Relaxed surfaces of GeSPd8 (P-4)

Miller indices refer to the conventional cell with roughly a = 5.2 Å, c = 5.6 Å. A slab's termination, or an adsorbate's site, needn't be the most stable one. Unless it was free, the lattice is the bulk crystal's, which may come from another functional.

A (001) slab (4 Ge, 32 Pd and 4 S atoms), relaxed in RPBE:
40
Lattice="7.4387 0 0 0 7.4387 0 0 0 25.8018" pbc="T T F"
S 3.719 0 7.396
Pd 5.947 0.509 8.035
Pd 1.492 6.93 8.035
Pd 5.25 3.234 8.229
Pd 2.189 4.204 8.229
Pd 0.394 2.274 9.015
Pd 7.045 5.165 9.015
Pd 3.145 1.48 9.106
Pd 4.294 5.958 9.106
Ge 0 0 9.988
Ge 3.719 3.719 10.093
Pd 5.181 0.535 10.923
Pd 6.028 3.298 10.942
Pd 1.411 4.141 10.942
Pd 2.258 6.904 10.923
Pd 0.448 1.476 12.002
Pd 3.176 2.204 12.039
Pd 4.263 5.234 12.039
Pd 6.99 5.963 12.002
S 3.719 0 12.857
S 0 3.719 12.945
Pd 5.963 0.448 13.799
Pd 5.234 3.176 13.762
Pd 2.204 4.263 13.762
Pd 1.476 6.99 13.799
Pd 3.298 1.411 14.86
Pd 0.535 2.258 14.879
Pd 6.904 5.181 14.879
Pd 4.141 6.028 14.86
Ge 3.719 3.719 15.709
Ge 0 0 15.814
Pd 5.958 3.145 16.696
Pd 1.48 4.294 16.696
Pd 5.165 0.394 16.787
Pd 2.274 7.045 16.787
Pd 3.234 2.189 17.573
Pd 4.204 5.25 17.573
Pd 0.509 1.492 17.767
Pd 6.93 5.947 17.767
S 0 3.719 18.406

A (001) slab with H added as an adsorbate (4 Ge, 1 H, 32 Pd and 4 S atoms), relaxed in RPBE with the first 29 atoms held:
41
Lattice="7.4387 0 0 0 7.4387 0 0 0 25.8018" pbc="T T F"
S 3.719 0 6.146
Pd 5.947 0.509 6.785
Pd 1.492 6.93 6.785
Pd 5.25 3.234 6.979
Pd 2.189 4.204 6.979
Pd 0.394 2.274 7.765
Pd 7.045 5.165 7.765
Pd 3.145 1.48 7.856
Pd 4.294 5.958 7.856
Ge 0 0 8.738
Ge 3.719 3.719 8.843
Pd 5.181 0.535 9.673
Pd 6.028 3.298 9.692
Pd 1.411 4.141 9.692
Pd 2.258 6.904 9.673
Pd 0.448 1.476 10.752
Pd 3.176 2.204 10.789
Pd 4.263 5.234 10.789
Pd 6.99 5.963 10.752
S 3.719 0 11.607
S 0 3.719 11.695
Pd 5.963 0.448 12.549
Pd 5.234 3.176 12.512
Pd 2.204 4.263 12.512
Pd 1.476 6.99 12.549
Pd 3.298 1.411 13.61
Pd 0.535 2.258 13.629
Pd 6.904 5.181 13.629
Pd 4.141 6.028 13.61
Ge 3.711 3.717 14.442
Ge 0 0.003 14.56
Pd 5.96 3.137 15.438
Pd 5.18 0.387 15.53
Pd 1.484 4.255 15.465
Pd 2.298 7 15.529
Pd 4.228 5.211 16.322
Pd 3.334 2.225 16.401
Pd 0.521 1.497 16.519
Pd 6.948 5.943 16.507
H 2.208 0.823 16.746
S 7.395 3.718 17.175

A (001) slab with H added as an adsorbate (4 Ge, 1 H, 32 Pd and 4 S atoms), relaxed in RPBE with the first 29 atoms held:
41
Lattice="7.4387 0 0 0 7.4387 0 0 0 25.8018" pbc="T T F"
S 3.719 0 6.146
Pd 5.947 0.509 6.785
Pd 1.492 6.93 6.785
Pd 5.25 3.234 6.979
Pd 2.189 4.204 6.979
Pd 0.394 2.274 7.765
Pd 7.045 5.165 7.765
Pd 3.145 1.48 7.856
Pd 4.294 5.958 7.856
Ge 0 0 8.738
Ge 3.719 3.719 8.843
Pd 5.181 0.535 9.673
Pd 6.028 3.298 9.692
Pd 1.411 4.141 9.692
Pd 2.258 6.904 9.673
Pd 0.448 1.476 10.752
Pd 3.176 2.204 10.789
Pd 4.263 5.234 10.789
Pd 6.99 5.963 10.752
S 3.719 0 11.607
S 0 3.719 11.695
Pd 5.963 0.448 12.549
Pd 5.234 3.176 12.512
Pd 2.204 4.263 12.512
Pd 1.476 6.99 12.549
Pd 3.298 1.411 13.61
Pd 0.535 2.258 13.629
Pd 6.904 5.181 13.629
Pd 4.141 6.028 13.61
Ge 3.719 3.719 14.475
Ge 0 0 14.553
Pd 5.965 3.159 15.428
Pd 1.474 4.279 15.428
Pd 5.152 0.422 15.537
Pd 2.287 7.016 15.537
Pd 3.195 2.176 16.334
Pd 4.243 5.262 16.334
Pd 0.465 1.464 16.529
Pd 6.974 5.975 16.529
H 3.719 0 16.56
S 0 3.719 17.148

A (100) slab (4 Ge, 32 Pd and 4 S atoms), relaxed in RPBE:
40
Lattice="5.7609 0 0 0 10.5199 0 0 0 24.7999" pbc="T T F"
S 2.925 7.735 7.369
Pd 0.928 6.597 7.837
Pd 0.926 1.327 7.935
Pd 3.836 5.876 8.418
Pd 3.694 0.859 8.538
Pd 4.795 8.579 8.492
Pd 4.891 3.314 8.692
Pd 2.003 3.791 8.928
Pd 1.905 9.182 8.889
Ge 5.682 0.034 9.72
Ge 0.154 5.258 9.779
Pd 1.887 1.496 10.539
Pd 2.055 6.785 10.452
Pd 4.898 7.168 10.998
Pd 4.824 1.906 11.128
Pd 3.682 9.787 11.14
Pd 3.804 4.552 11.178
Pd 0.886 9.32 11.62
Pd 0.951 4.015 11.73
S 2.886 2.641 12.393
S 2.886 7.879 12.406
Pd 0.951 6.505 13.07
Pd 0.886 1.2 13.18
Pd 3.804 5.968 13.622
Pd 3.682 0.733 13.66
Pd 4.824 8.613 13.672
Pd 4.898 3.352 13.802
Pd 2.055 3.735 14.348
Pd 1.887 9.024 14.261
Ge 0.154 5.262 15.021
Ge 5.682 10.486 15.08
Pd 1.905 1.338 15.911
Pd 2.003 6.729 15.872
Pd 4.891 7.205 16.108
Pd 4.795 1.941 16.308
Pd 3.694 9.661 16.262
Pd 3.836 4.644 16.382
Pd 0.926 9.192 16.865
Pd 0.928 3.923 16.963
S 2.925 2.785 17.431

A (100) slab with H added as an adsorbate (4 Ge, 1 H, 32 Pd and 4 S atoms), relaxed in RPBE with the first 27 atoms held:
41
Lattice="5.7609 0 0 0 10.5199 0 0 0 24.7999" pbc="T T F"
S 2.925 7.735 6.119
Pd 0.928 6.597 6.587
Pd 0.926 1.327 6.685
Pd 3.836 5.876 7.168
Pd 4.795 8.579 7.242
Pd 3.694 0.859 7.288
Pd 4.891 3.314 7.442
Pd 1.905 9.182 7.639
Pd 2.003 3.791 7.678
Ge 5.682 0.034 8.47
Ge 0.154 5.258 8.529
Pd 2.055 6.785 9.202
Pd 1.887 1.496 9.289
Pd 4.898 7.168 9.748
Pd 4.824 1.906 9.878
Pd 3.804 4.552 9.928
Pd 3.682 9.787 9.89
Pd 0.886 9.32 10.37
Pd 0.951 4.015 10.48
S 2.886 2.641 11.143
S 2.886 7.879 11.156
Pd 0.951 6.505 11.82
Pd 0.886 1.2 11.93
Pd 3.682 0.733 12.41
Pd 3.804 5.968 12.372
Pd 4.824 8.613 12.422
Pd 4.898 3.352 12.552
Pd 1.89 9.004 13.029
Pd 2.056 3.756 13.095
Ge 0.152 5.259 13.764
Ge 5.698 10.488 13.811
Pd 1.926 1.349 14.658
Pd 2.033 6.714 14.678
Pd 4.908 7.195 14.903
Pd 3.72 9.679 15.003
Pd 4.83 1.927 15.083
Pd 3.855 4.612 15.124
Pd 0.958 3.935 15.72
H 0.761 7.506 15.701
Pd 0.981 9.28 15.671
S 2.943 2.767 16.193

A (100) slab with H added as an adsorbate (4 Ge, 1 H, 32 Pd and 4 S atoms), relaxed in RPBE with the first 27 atoms held:
41
Lattice="5.7609 0 0 0 10.5199 0 0 0 24.7999" pbc="T T F"
S 2.925 7.735 6.119
Pd 0.928 6.597 6.587
Pd 0.926 1.327 6.685
Pd 3.836 5.876 7.168
Pd 4.795 8.579 7.242
Pd 3.694 0.859 7.288
Pd 4.891 3.314 7.442
Pd 1.905 9.182 7.639
Pd 2.003 3.791 7.678
Ge 5.682 0.034 8.47
Ge 0.154 5.258 8.529
Pd 2.055 6.785 9.202
Pd 1.887 1.496 9.289
Pd 4.898 7.168 9.748
Pd 4.824 1.906 9.878
Pd 3.804 4.552 9.928
Pd 3.682 9.787 9.89
Pd 0.886 9.32 10.37
Pd 0.951 4.015 10.48
S 2.886 2.641 11.143
S 2.886 7.879 11.156
Pd 0.951 6.505 11.82
Pd 0.886 1.2 11.93
Pd 3.682 0.733 12.41
Pd 3.804 5.968 12.372
Pd 4.824 8.613 12.422
Pd 4.898 3.352 12.552
Pd 1.904 9.05 13.016
Pd 2.044 3.715 13.099
Ge 0.16 5.245 13.771
Ge 5.664 10.497 13.807
Pd 1.985 6.72 14.595
Pd 1.92 1.292 14.653
Pd 4.822 7.149 14.879
Pd 4.794 1.928 15.064
Pd 3.818 4.598 15.097
Pd 3.714 9.65 15.119
Pd 0.871 9.203 15.617
Pd 0.914 3.897 15.714
H 4.965 8.619 16.001
S 2.903 2.757 16.179
